Relaxed point defects in Al2GeZnP4 (I-4)

Each is one defect in a periodic cell, named by the atoms that it adds and removes. Nearby atoms may have rearranged, and its site needn't be the most stable one. Unless it was free, the lattice is the bulk crystal's, which may come from another functional.

Al in place of one Ge atom (Al25Ge11P48Zn12, charge -1), relaxed in r2SCAN:
96
Lattice="-8.1692 -8.1692 -5.455 8.1692 -8.1692 -5.455 5.4461 -5.4461 10.9101" pbc="T T T"
P 1.372 -14.955 -9.529
Al -0.032 -13.618 -8.167
P -1.357 -14.98 -6.826
P 1.344 -12.242 -6.822
Ge -0.002 -10.902 -5.451
Al -2.725 -8.178 -5.461
Al 2.717 -8.173 -5.452
Al 2.714 -13.623 -5.43
Ge 5.457 -10.884 -5.442
Al 8.166 -8.164 -5.441
P 4.092 -17.683 -4.083
P 1.362 -14.983 -4.083
P -1.351 -12.244 -4.085
P 4.102 -12.226 -4.09
P 1.346 -9.556 -4.083
P -4.096 -9.549 -4.094
P 6.799 -9.545 -4.073
P -1.355 -6.795 -4.087
P 4.09 -6.79 -4.096
Al 2.716 -16.308 -2.736
Zn 0.02 -13.623 -2.734
Zn 5.441 -13.608 -2.725
Al -2.725 -10.899 -2.729
Al 2.724 -10.896 -2.715
Al 8.197 -10.888 -2.712
Zn -5.452 -8.188 -2.723
Zn -0.007 -8.176 -2.731
Zn 5.445 -8.147 -2.72
Al -2.73 -5.451 -2.72
Al 2.723 -5.448 -2.727
P 4.07 -20.406 -1.365
P 4.075 -14.961 -1.36
P 1.37 -12.266 -1.356
P 6.82 -12.265 -1.37
P -1.382 -9.519 -1.364
P 4.072 -9.519 -1.366
P 9.525 -9.53 -1.372
P -4.075 -6.824 -1.366
P 1.375 -6.831 -1.375
P -1.381 -4.071 -1.369
P 4.06 -4.065 -1.367
Ge 2.717 -19.053 -0.003
Al 5.447 -16.332 0.002
Ge 2.717 -13.62 0.005
Ge 8.168 -13.602 0.004
Al -0.001 -10.891 0.009
Al 5.453 -10.885 0.027
Ge -2.732 -8.172 0.005
Ge 2.73 -8.169 0.001
Al 8.169 -8.17 0.002
Al 0 -5.453 -0.007
Al 5.452 -5.457 -0.022
Ge 2.717 -2.724 0
P 4.072 -17.707 1.359
P 1.365 -14.966 1.368
P 6.827 -14.957 1.37
P -1.38 -12.274 1.373
P 4.06 -12.278 1.369
P 9.517 -12.264 1.373
P 1.373 -9.507 1.373
P 6.806 -9.525 1.374
P -1.38 -6.823 1.368
P 4.07 -6.825 1.371
P 1.369 -4.078 1.358
Zn 2.718 -16.341 2.724
Zn 8.162 -16.336 2.738
Al -0.003 -13.617 2.732
Al 5.443 -13.616 2.726
Al 10.888 -13.608 2.731
Zn -2.729 -10.887 2.726
Zn 2.721 -10.89 2.729
Zn 8.143 -10.89 2.724
Al -0.001 -8.162 2.732
Al 5.447 -8.2 2.717
Zn 2.722 -5.447 2.724
P 4.102 -14.995 4.083
P 9.55 -14.993 4.091
P 6.786 -12.25 4.095
P 1.342 -12.238 4.089
P -1.344 -9.544 4.088
P 4.086 -9.542 4.101
P 9.546 -9.545 4.075
P 1.344 -6.79 4.095
P 6.791 -6.803 4.077
P 4.104 -4.108 4.09
Al 8.166 -8.177 5.444
Ge 5.453 -5.456 5.448
Al 2.714 -2.715 5.433
Ge -0.007 -10.894 5.466
Ge 5.44 -10.894 5.458
Al 2.717 -8.168 5.467
P 1.341 -9.546 6.833
P 6.79 -9.548 6.824
P 4.097 -6.786 6.828
Zn 5.442 -8.169 8.183
P 6.814 -6.818 9.545
